Relaxed structures from a DFT study of atomic Si adsorbed on Si-terminated CoSi2(111)

They can include metastable forms and reference structures, such as a clean host or a free molecule. Learned potentials proposed many of the starting structures, and made any amorphous part.

A slab (Co36Si73), relaxed in rev-vdW-DF2 with the first 54 atoms held:
109
Lattice="11.3475 0 0 -5.6737 9.8272 0 0 0 25" pbc="T T F"
Si 0 2.184 6
Si 3.783 2.184 6
Si 7.565 2.184 6
Si -1.891 5.46 6
Si 1.891 5.46 6
Si 5.674 5.46 6
Si -3.782 8.735 6
Si 0 8.735 6
Si 3.783 8.735 6
Co 1.891 1.092 6.772
Co 5.674 1.092 6.772
Co 9.456 1.092 6.772
Co 0 4.368 6.772
Co 3.783 4.368 6.772
Co 7.565 4.368 6.772
Co -1.891 7.643 6.772
Co 1.891 7.643 6.772
Co 5.674 7.643 6.772
Si 0 0 7.544
Si 3.783 0 7.544
Si 7.565 0 7.544
Si -1.891 3.276 7.544
Si 1.891 3.276 7.544
Si 5.674 3.276 7.544
Si -3.783 6.552 7.544
Si 0 6.552 7.544
Si 3.783 6.552 7.544
Si 1.891 1.092 9.088
Si 5.674 1.092 9.088
Si 9.456 1.092 9.088
Si 0 4.368 9.088
Si 3.783 4.368 9.088
Si 7.565 4.368 9.088
Si -1.891 7.643 9.088
Si 1.891 7.643 9.088
Si 5.674 7.643 9.088
Co 0 0 9.861
Co 3.783 0 9.861
Co 7.565 0 9.861
Co -1.891 3.276 9.861
Co 1.891 3.276 9.861
Co 5.674 3.276 9.861
Co -3.783 6.552 9.861
Co 0 6.552 9.861
Co 3.783 6.552 9.861
Si 0 2.184 10.633
Si 3.783 2.184 10.633
Si 7.565 2.184 10.633
Si -1.891 5.46 10.633
Si 1.891 5.46 10.633
Si 5.674 5.46 10.633
Si -3.782 8.735 10.633
Si 0 8.735 10.633
Si 3.783 8.735 10.633
Si -1.864 3.261 12.187
Si 1.911 3.264 12.195
Si 5.707 3.265 12.196
Si -3.756 6.536 12.188
Si 0.026 6.535 12.187
Si 3.807 6.533 12.184
Si -5.646 9.815 12.184
Si -1.865 9.804 12.196
Si 1.913 9.815 12.185
Co 0.017 2.168 12.949
Co 3.807 2.169 12.927
Co 7.597 2.167 12.947
Co -1.867 5.446 12.936
Co 1.914 5.452 12.949
Co 5.696 5.455 12.947
Co -3.767 8.718 12.947
Co 0.03 8.716 12.947
Co 3.804 8.723 12.912
Si 1.91 1.082 13.72
Si 5.694 1.08 13.717
Si 9.476 1.084 13.731
Si 0.015 4.359 13.712
Si 3.801 4.356 13.72
Si 7.587 4.358 13.708
Si -1.872 7.629 13.709
Si 1.908 7.63 13.731
Si 5.693 7.632 13.73
Si 3.797 8.726 15.139
Si 3.8 2.174 15.231
Si 0.003 2.174 15.26
Si 7.594 2.173 15.258
Si -1.875 5.45 15.255
Si 1.901 5.461 15.26
Si 5.694 5.462 15.258
Si -3.774 8.716 15.258
Si 0.023 8.715 15.258
Co 1.928 1.097 16.028
Co 5.668 1.095 16.026
Co 3.796 4.333 16.028
Co 0.015 4.359 16.016
Co 7.576 4.358 16.011
Co -1.878 7.638 16.011
Co 9.47 1.012 16.078
Co 1.967 7.671 16.078
Co 5.624 7.672 16.077
Si 0.098 0.044 16.707
Si 7.492 0.042 16.707
Si -1.883 3.268 16.695
Si 1.898 3.272 16.698
Si 5.687 3.272 16.697
Si 3.793 6.445 16.707
Si -3.775 6.547 16.695
Si 0.011 6.548 16.695
Si -1.882 9.817 16.697
Si 3.799 8.725 17.854

A slab (Co36Si73), relaxed in rev-vdW-DF2 with the first 54 atoms held:
109
Lattice="11.3475 0 0 -5.6737 9.8272 0 0 0 25" pbc="T T F"
Si 0 2.184 6
Si 3.783 2.184 6
Si 7.565 2.184 6
Si -1.891 5.46 6
Si 1.891 5.46 6
Si 5.674 5.46 6
Si -3.782 8.735 6
Si 0 8.735 6
Si 3.783 8.735 6
Co 1.891 1.092 6.772
Co 5.674 1.092 6.772
Co 9.456 1.092 6.772
Co 0 4.368 6.772
Co 3.783 4.368 6.772
Co 7.565 4.368 6.772
Co -1.891 7.643 6.772
Co 1.891 7.643 6.772
Co 5.674 7.643 6.772
Si 0 0 7.544
Si 3.783 0 7.544
Si 7.565 0 7.544
Si -1.891 3.276 7.544
Si 1.891 3.276 7.544
Si 5.674 3.276 7.544
Si -3.783 6.552 7.544
Si 0 6.552 7.544
Si 3.783 6.552 7.544
Si 1.891 1.092 9.088
Si 5.674 1.092 9.088
Si 9.456 1.092 9.088
Si 0 4.368 9.088
Si 3.783 4.368 9.088
Si 7.565 4.368 9.088
Si -1.891 7.643 9.088
Si 1.891 7.643 9.088
Si 5.674 7.643 9.088
Co 0 0 9.861
Co 3.783 0 9.861
Co 7.565 0 9.861
Co -1.891 3.276 9.861
Co 1.891 3.276 9.861
Co 5.674 3.276 9.861
Co -3.783 6.552 9.861
Co 0 6.552 9.861
Co 3.783 6.552 9.861
Si 0 2.184 10.633
Si 3.783 2.184 10.633
Si 7.565 2.184 10.633
Si -1.891 5.46 10.633
Si 1.891 5.46 10.633
Si 5.674 5.46 10.633
Si -3.782 8.735 10.633
Si 0 8.735 10.633
Si 3.783 8.735 10.633
Si 1.92 3.244 12.193
Si -1.864 3.26 12.191
Si 5.707 3.264 12.193
Si -3.755 6.529 12.193
Si 0.025 6.532 12.182
Si 3.814 6.534 12.182
Si -5.631 9.818 12.193
Si -1.872 9.816 12.193
Si 1.92 9.816 12.182
Co 0.022 2.171 12.945
Co 3.815 2.171 12.943
Co 1.916 5.418 12.923
Co -3.755 8.714 12.943
Co 0.008 8.731 12.924
Co 3.831 8.734 12.923
Co 7.591 2.171 12.96
Co -1.867 5.443 12.96
Co 5.698 5.446 12.961
Si 1.915 7.629 13.608
Si 1.913 1.079 13.716
Si 5.695 1.079 13.721
Si 9.478 1.08 13.722
Si 0.021 4.355 13.722
Si 3.802 4.354 13.722
Si 7.585 4.356 13.723
Si -1.869 7.631 13.721
Si 5.695 7.633 13.722
Si 1.913 5.452 15.236
Si 0.023 8.722 15.236
Si 3.799 8.721 15.236
Si 0.012 2.177 15.259
Si 3.813 2.178 15.259
Si 7.586 2.178 15.275
Si -1.876 5.445 15.274
Si 5.698 5.446 15.276
Si -3.762 8.712 15.259
Co 1.909 7.633 15.861
Co 1.912 1.08 16.018
Co 5.705 1.063 16.035
Co 9.463 1.063 16.037
Co 0.028 4.376 16.036
Co 3.791 4.374 16.036
Co 7.583 4.357 16.037
Co -1.851 7.631 16.034
Co 5.672 7.633 16.036
Si 0.025 -0.001 16.678
Si -1.86 3.258 16.685
Si 1.904 3.254 16.678
Si 5.671 3.257 16.69
Si -3.767 6.563 16.689
Si -1.886 9.824 16.683
Si 0.033 6.552 16.775
Si 3.783 6.551 16.775
Si 1.907 9.798 16.775
Si 1.907 7.636 18.153
